Relaxed surfaces of MnSn2 (I4/mcm)

Miller indices refer to the conventional cell with roughly a = 6.8 Å, c = 5.5 Å. A slab's termination, or an adsorbate's site, needn't be the most stable one. Unless it was free, the lattice is the bulk crystal's, which may come from another functional.

A (110) slab (24 Mn and 48 Sn atoms), relaxed in r2SCAN with the first 24 atoms held:
72
Lattice="9.5224 0 0 0 11.1546 0 0 0 27.0188" pbc="T T F"
Sn 2.381 0 11.901
Sn 2.381 5.577 11.901
Sn 7.142 2.789 11.966
Sn 7.142 8.366 11.966
Mn 0 1.372 12.737
Mn 4.761 1.372 12.737
Mn 0 4.205 12.737
Mn 4.761 4.205 12.737
Mn 0 6.95 12.737
Mn 4.761 6.95 12.737
Mn 0 9.782 12.737
Mn 4.761 9.782 12.737
Sn 2.381 2.789 13.508
Sn 2.381 8.366 13.508
Sn 7.142 0 13.573
Sn 7.142 5.577 13.573
Sn 0.836 0 15.118
Sn 3.925 0 15.118
Sn 5.532 2.789 15.118
Sn 8.751 2.789 15.118
Sn 0.836 5.577 15.118
Sn 3.925 5.577 15.118
Sn 5.532 8.366 15.118
Sn 8.751 8.366 15.118
Sn 7.142 0 7.178
Sn 2.381 2.789 7.213
Sn 7.142 5.577 7.178
Sn 2.381 8.366 7.213
Mn 0.002 1.39 8.035
Mn 4.759 1.39 8.035
Mn 0.002 4.188 8.035
Mn 4.759 4.188 8.035
Mn 0.002 6.967 8.035
Mn 4.759 6.967 8.035
Mn 0.002 9.765 8.035
Mn 4.759 9.765 8.035
Sn 7.142 2.789 8.638
Sn 7.142 8.366 8.638
Sn 2.381 0 8.677
Sn 2.381 5.577 8.677
Sn 5.627 0 10.391
Sn 8.656 0 10.391
Sn 0.775 2.789 10.401
Sn 3.987 2.789 10.401
Sn 5.627 5.577 10.391
Sn 8.656 5.577 10.391
Sn 0.775 8.366 10.401
Sn 3.987 8.366 10.401
Sn 7.142 0 16.723
Sn 7.142 5.577 16.723
Sn 2.381 2.789 16.835
Sn 2.381 8.366 16.835
Mn 4.776 1.371 17.481
Mn 9.507 1.371 17.481
Mn 4.776 4.206 17.481
Mn 9.507 4.206 17.481
Mn 4.776 6.948 17.481
Mn 9.507 6.948 17.481
Mn 4.776 9.784 17.481
Mn 9.507 9.784 17.481
Sn 7.142 2.789 18.218
Sn 7.142 8.366 18.218
Sn 2.381 0 18.316
Sn 2.381 5.577 18.316
Sn 5.516 0 19.887
Sn 8.767 0 19.887
Sn 0.82 2.789 19.862
Sn 3.941 2.789 19.862
Sn 5.516 5.577 19.887
Sn 8.767 5.577 19.887
Sn 0.82 8.366 19.862
Sn 3.941 8.366 19.862

A (101) slab (24 Mn and 48 Sn atoms), relaxed in r2SCAN:
72
Lattice="6.7333 0 0 0 17.4864 0 0 0 25.772" pbc="T T F"
Sn 1.485 8.403 7.244
Sn 1.485 17.146 7.244
Sn 4.733 4.135 7.265
Sn 4.733 12.878 7.265
Mn 6.707 6.042 7.533
Mn 6.707 14.785 7.533
Mn 3.325 1.709 7.576
Mn 3.325 10.452 7.576
Sn 1.152 3.416 7.703
Sn 1.152 12.159 7.703
Sn 4.571 7.831 7.774
Sn 4.571 16.574 7.774
Sn 5.695 1.717 9.173
Sn 2.307 6.022 9.217
Sn 5.695 10.46 9.173
Sn 2.307 14.766 9.217
Mn 3.339 3.449 9.71
Mn 6.73 7.849 9.669
Mn 3.339 12.193 9.71
Mn 6.73 16.592 9.669
Sn 2.21 0.862 10.046
Sn 2.21 9.605 10.046
Sn 5.612 5.207 10.071
Sn 5.612 13.951 10.071
Sn 4.423 7.904 11.335
Sn 4.423 16.647 11.335
Sn 1.106 3.516 11.473
Sn 1.106 12.259 11.473
Mn 6.71 0.861 11.791
Mn 3.362 5.269 11.85
Mn 6.71 9.604 11.791
Mn 3.362 14.013 11.85
Sn 4.534 2.639 12.141
Sn 1.121 6.995 12.139
Sn 4.534 11.382 12.141
Sn 1.121 15.739 12.139
Sn 2.2 0.919 13.631
Sn 5.612 5.306 13.633
Sn 2.2 9.662 13.631
Sn 5.612 14.049 13.633
Mn 3.372 7.032 13.922
Mn 3.372 15.775 13.922
Mn 0.024 2.697 13.981
Mn 0.024 11.44 13.981
Sn 5.627 0.042 14.299
Sn 5.627 8.785 14.299
Sn 2.311 4.397 14.437
Sn 2.311 13.14 14.437
Sn 4.524 2.696 15.726
Sn 1.121 7.093 15.701
Sn 4.524 11.439 15.726
Sn 1.121 15.837 15.701
Mn 3.394 0.108 16.062
Mn 0.003 4.452 16.103
Mn 3.394 8.852 16.062
Mn 0.003 13.195 16.103
Sn 1.038 1.841 16.599
Sn 4.426 6.279 16.555
Sn 1.038 10.584 16.599
Sn 4.426 15.022 16.555
Sn 2.162 4.47 17.998
Sn 2.162 13.213 17.998
Sn 5.582 0.142 18.069
Sn 5.582 8.885 18.069
Mn 3.408 1.849 18.196
Mn 0.026 6.259 18.239
Mn 3.408 10.592 18.196
Mn 0.026 15.002 18.239
Sn 5.249 3.898 18.528
Sn 2 8.166 18.507
Sn 5.249 12.641 18.528
Sn 2 16.909 18.507

A (211) slab (32 Mn and 64 Sn atoms), relaxed in r2SCAN:
96
Lattice="13.0293 0 0 -3.4797 14.6486 0 0 0 23.5749" pbc="T T F"
Sn 8.455 1.361 7.034
Sn 0.201 8.685 7.034
Sn 3.951 5.547 7.181
Sn 8.726 12.872 7.181
Mn 8.92 6.743 7.304
Mn 0.665 14.067 7.304
Mn -0.112 3.043 7.398
Mn 4.663 10.367 7.398
Sn 1.747 0.966 7.589
Sn 6.522 8.291 7.589
Sn 10.638 4.644 7.665
Sn 0.5 5.749 7.688
Sn 2.383 11.968 7.665
Sn 5.274 13.073 7.688
Sn 4.635 2.114 7.851
Sn 9.409 9.439 7.851
Sn 6.878 5.108 8.023
Sn -1.376 12.432 8.023
Sn 11.21 1.058 8.102
Sn 2.955 8.382 8.102
Mn 2.367 3.671 8.498
Mn 7.142 10.995 8.498
Mn 6.528 0.009 8.602
Mn -1.727 7.333 8.602
Mn 4.878 4.276 9.711
Mn 9.653 11.6 9.711
Mn 8.95 0.594 9.809
Mn 0.696 7.919 9.809
Sn 6.912 2.397 9.963
Sn -1.342 9.721 9.963
Sn 2.651 5.912 10.129
Sn 7.426 13.237 10.129
Sn 9.057 6.799 10.187
Sn 5.608 7.103 10.239
Sn 0.802 14.123 10.187
Sn -2.647 14.427 10.239
Sn 0.216 3.273 10.26
Sn 9.782 3.448 10.288
Sn 4.99 10.597 10.26
Sn 1.528 10.772 10.288
Sn 3.127 2.272 10.899
Sn 7.902 9.597 10.899
Mn 7.217 4.885 11.046
Sn -1.002 5.947 10.998
Mn -1.037 12.21 11.046
Sn 3.773 13.271 10.998
Mn 11.402 1.24 11.063
Mn 3.148 8.565 11.063
Mn 0.738 1.643 12.512
Mn 9.697 5.323 12.529
Mn 5.513 8.968 12.512
Mn 1.443 12.647 12.529
Sn 4.887 4.261 12.576
Sn 9.662 11.586 12.576
Sn 9.013 0.611 12.676
Sn 0.758 7.936 12.676
Sn 11.307 3.105 13.336
Sn 7.133 6.76 13.287
Sn 3.67 6.935 13.315
Sn 3.053 10.429 13.336
Sn -1.122 14.084 13.287
Sn 8.445 14.259 13.315
Sn 7.858 3.409 13.388
Sn 1.234 4.296 13.446
Sn -0.396 10.734 13.388
Sn 6.009 11.62 13.446
Sn 5.228 0.487 13.612
Sn 10.003 7.811 13.612
Mn 3.19 2.29 13.765
Mn 7.965 9.614 13.765
Mn -0.992 5.932 13.864
Mn 3.782 13.257 13.864
Mn 5.612 2.875 14.973
Mn 10.387 10.199 14.973
Mn 1.518 6.537 15.077
Mn 6.293 13.861 15.077
Sn 0.93 1.826 15.473
Sn 5.705 9.15 15.473
Sn 10.036 5.1 15.552
Sn 1.782 12.425 15.552
Sn 7.505 0.769 15.724
Sn -0.749 8.094 15.724
Sn 3.386 4.459 15.887
Sn 6.277 5.564 15.91
Sn 8.161 11.784 15.887
Sn -1.977 12.889 15.91
Sn 10.393 1.917 15.986
Sn 2.138 9.242 15.986
Mn 3.997 7.165 16.177
Mn 8.772 14.489 16.177
Mn 7.995 3.465 16.271
Mn -0.26 10.79 16.271
Sn -0.066 4.661 16.394
Sn 4.709 11.985 16.394
Sn 3.685 1.523 16.541
Sn 8.459 8.847 16.541

A (111) slab (24 Mn and 48 Sn atoms), relaxed in r2SCAN:
72
Lattice="9.5224 0 0 0 14.6663 0 0 0 25.1435" pbc="T T F"
Sn 5.489 2.664 7.135
Sn 8.793 2.666 7.135
Sn 2.38 13.074 7.433
Sn 7.142 5.505 7.821
Mn 0.026 0.024 8.116
Mn 4.734 0.024 8.116
Mn 4.909 7.256 8.156
Mn 9.375 7.256 8.156
Sn 7.142 9.093 8.34
Sn 2.381 1.405 8.461
Sn 0.805 4.702 8.838
Sn 3.958 4.701 8.838
Sn 5.095 12.056 8.808
Sn 9.189 12.056 8.808
Sn 2.381 8.005 9.239
Sn 7.142 0.679 9.25
Mn 4.775 9.462 9.839
Mn 9.509 9.462 9.839
Mn 0.016 2.152 9.885
Mn 4.745 2.152 9.886
Sn 2.381 11.053 9.985
Sn 7.142 3.663 10.166
Sn 5.654 6.934 10.842
Sn 8.629 6.934 10.841
Sn 0.859 14.229 10.817
Sn 3.901 14.228 10.817
Sn 2.38 2.843 11.326
Sn 7.142 10.139 11.289
Mn 0.037 4.375 11.634
Mn 4.724 4.375 11.635
Mn 0.033 11.679 11.667
Mn 4.728 11.679 11.666
Sn 2.381 6.114 11.788
Sn 7.142 13.299 11.929
Sn 5.537 1.726 12.572
Sn 8.75 1.726 12.572
Sn 0.776 9.059 12.572
Sn 3.986 9.059 12.572
Sn 7.142 4.819 13.215
Sn 2.381 12.005 13.356
Mn 0.033 6.439 13.477
Mn 4.728 6.439 13.477
Mn 0.037 13.743 13.51
Mn 4.724 13.744 13.509
Sn 2.38 0.609 13.817
Sn 7.142 7.979 13.855
Sn 0.859 3.889 14.327
Sn 3.901 3.89 14.327
Sn 5.654 11.184 14.302
Sn 8.629 11.184 14.302
Sn 7.142 14.455 14.977
Sn 2.381 7.065 15.158
Mn 0.016 1.299 15.258
Mn 4.745 1.3 15.257
Mn 4.775 8.656 15.305
Mn 9.509 8.656 15.304
Sn 7.142 2.773 15.893
Sn 2.381 10.113 15.904
Sn 5.095 6.062 16.335
Sn 9.189 6.062 16.335
Sn 0.805 13.416 16.305
Sn 3.958 13.417 16.306
Sn 2.381 2.047 16.682
Sn 7.142 9.025 16.804
Mn 0.026 3.427 17.027
Mn 4.734 3.428 17.028
Mn 4.909 10.862 16.988
Mn 9.375 10.862 16.987
Sn 7.142 12.613 17.323
Sn 2.38 5.044 17.711
Sn 5.489 0.788 18.008
Sn 8.793 0.786 18.008
